Relaxed surfaces of FeCuGa2 (Fm-3m)

Miller indices refer to the conventional cell with roughly a = 5.9 Å. A slab's termination, or an adsorbate's site, needn't be the most stable one. Unless it was free, the lattice is the bulk crystal's, which may come from another functional.

A (110) slab (6 Cu, 6 Fe and 12 Ga atoms), relaxed in r2SCAN:
24
Lattice="4.1722 0 0 0 5.9003 0 0 0 24.5704" pbc="T T F"
Ga 2.086 1.536 6.877
Ga 2.086 4.365 6.877
Cu 0 2.95 7.03
Fe 0 0 7.078
Cu 2.086 0 9.077
Ga 0 1.508 9.119
Ga 0 4.393 9.119
Fe 2.086 2.95 9.207
Fe 0 0 11.241
Ga 2.086 1.463 11.226
Ga 2.086 4.438 11.226
Cu 0 2.95 11.258
Cu 2.086 0 13.313
Ga 0 1.488 13.345
Fe 2.086 2.95 13.33
Ga 0 4.412 13.345
Fe 0 0 15.363
Ga 2.086 1.442 15.451
Cu 0 2.95 15.494
Ga 2.086 4.458 15.451
Cu 2.086 0 17.54
Fe 2.086 2.95 17.493
Ga 0 1.415 17.693
Ga 0 4.486 17.693

A (110) slab with H added as an adsorbate (12 Cu, 12 Fe, 24 Ga and 1 H atoms, net moment 0.3 μB), relaxed in r2SCAN with the first 24 atoms held:
49
Lattice="4.1722 5.9003 0 -4.1722 5.9003 0 0 0 24.5704" pbc="T T F"
Ga -2.086 4.365 5.627
Ga 2.086 4.365 5.627
Ga -2.086 7.436 5.627
Ga 2.086 7.436 5.627
Fe 0 0 5.828
Cu 0 2.95 5.78
Fe 0 5.9 5.828
Cu 0 8.851 5.78
Cu -2.086 5.9 7.827
Cu 2.086 5.9 7.827
Ga 0 1.508 7.869
Ga 0 4.393 7.869
Ga 0 7.408 7.869
Ga 0 10.293 7.869
Fe -2.086 2.95 7.957
Fe 2.086 2.95 7.957
Fe 0 0 9.991
Cu 0 2.95 10.008
Ga -2.086 4.438 9.976
Ga 2.086 4.438 9.976
Fe 0 5.9 9.991
Ga -2.086 7.363 9.976
Ga 2.086 7.363 9.976
Cu 0 8.851 10.008
Ga -0.001 1.481 12.105
Fe -2.086 2.962 12.05
Fe 2.086 2.956 12.068
Ga 0.002 4.423 12.1
Cu -2.086 5.899 12.081
Cu 2.086 5.894 12.06
Ga 0.001 7.381 12.105
Ga -0.002 10.323 12.1
Fe 0 0.003 14.153
Cu -0.01 2.969 14.219
Ga -2.086 4.444 14.222
Ga 2.086 4.41 14.224
Fe 0 5.904 14.153
Ga -2.086 7.377 14.177
Ga 2.086 7.354 14.17
Cu 0.01 8.869 14.219
Ga -0.111 1.449 16.349
Fe -2.086 3.033 16.305
Cu 2.086 5.833 16.307
Cu -2.086 5.919 16.3
Ga 0.111 7.35 16.349
Fe -2.086 8.716 16.331
Ga 0.033 4.444 16.467
Ga -0.033 10.344 16.467
H -2.086 7.323 17.321

A (110) slab with H added as an adsorbate (12 Cu, 12 Fe, 24 Ga and 1 H atoms, net moment 0.2 μB), relaxed in r2SCAN with the first 24 atoms held:
49
Lattice="4.1722 5.9003 0 -4.1722 5.9003 0 0 0 24.5704" pbc="T T F"
Ga -2.086 4.365 5.627
Ga 2.086 4.365 5.627
Ga -2.086 7.436 5.627
Ga 2.086 7.436 5.627
Fe 0 0 5.828
Cu 0 2.95 5.78
Fe 0 5.9 5.828
Cu 0 8.851 5.78
Cu -2.086 5.9 7.827
Cu 2.086 5.9 7.827
Ga 0 1.508 7.869
Ga 0 4.393 7.869
Ga 0 7.408 7.869
Ga 0 10.293 7.869
Fe -2.086 2.95 7.957
Fe 2.086 2.95 7.957
Fe 0 0 9.991
Cu 0 2.95 10.008
Ga -2.086 4.438 9.976
Ga 2.086 4.438 9.976
Fe 0 5.9 9.991
Ga -2.086 7.363 9.976
Ga 2.086 7.363 9.976
Cu 0 8.851 10.008
Ga -0.005 1.484 12.103
Ga -0.003 4.419 12.109
Cu -2.091 5.899 12.075
Cu 2.085 5.908 12.058
Ga -0.003 7.373 12.1
Fe -2.09 8.843 12.053
Fe 2.081 8.845 12.069
Ga -0.005 10.32 12.101
Fe 4.167 5.899 14.147
Ga -2.088 4.421 14.175
Ga 2.092 4.456 14.168
Fe -0.004 5.895 14.161
Ga -2.089 7.345 14.203
Ga 2.083 7.393 14.216
Cu -0.02 8.833 14.208
Cu 0.014 2.94 14.251
Fe -2.058 3.057 16.323
Cu -2.108 5.884 16.291
Cu 2.071 5.978 16.302
Fe -2.106 8.783 16.269
Ga -0.108 10.349 16.35
Ga 0.111 4.474 16.38
Ga 0.021 7.38 16.448
Ga -0.024 1.423 16.486
H -1.635 4.466 17.274

A (110) slab with H added as an adsorbate (12 Cu, 12 Fe, 24 Ga and 1 H atoms, net moment 0.8 μB), relaxed in r2SCAN with the first 24 atoms held:
49
Lattice="4.1722 5.9003 0 -4.1722 5.9003 0 0 0 24.5704" pbc="T T F"
Ga -2.086 4.365 5.627
Ga 2.086 4.365 5.627
Ga -2.086 7.436 5.627
Ga 2.086 7.436 5.627
Fe 0 0 5.828
Cu 0 2.95 5.78
Fe 0 5.9 5.828
Cu 0 8.851 5.78
Cu -2.086 5.9 7.827
Cu 2.086 5.9 7.827
Ga 0 1.508 7.869
Ga 0 4.393 7.869
Ga 0 7.408 7.869
Ga 0 10.293 7.869
Fe -2.086 2.95 7.957
Fe 2.086 2.95 7.957
Fe 0 0 9.991
Cu 0 2.95 10.008
Ga -2.086 4.438 9.976
Ga 2.086 4.438 9.976
Fe 0 5.9 9.991
Ga -2.086 7.363 9.976
Ga 2.086 7.363 9.976
Cu 0 8.851 10.008
Ga 0 1.486 12.102
Fe -2.086 2.95 12.058
Fe 2.086 2.95 12.074
Ga 0 4.414 12.102
Cu -2.086 5.906 12.066
Cu 2.086 5.894 12.066
Ga 0 7.387 12.102
Ga 0 10.314 12.102
Fe 0 0 14.127
Fe 0 5.9 14.127
Ga -2.086 4.444 14.171
Ga 2.086 4.447 14.208
Ga -2.086 7.353 14.208
Ga 2.086 7.356 14.171
Cu 0.008 2.95 14.257
Cu -0.008 8.851 14.257
Fe -2.086 2.95 16.222
Fe 2.086 2.95 16.259
Cu -2.086 5.848 16.266
Cu 2.086 5.953 16.266
Ga 0.021 1.441 16.448
Ga 0.021 4.459 16.448
Ga -0.021 7.341 16.448
Ga -0.021 10.36 16.448
H 2.086 2.95 17.787
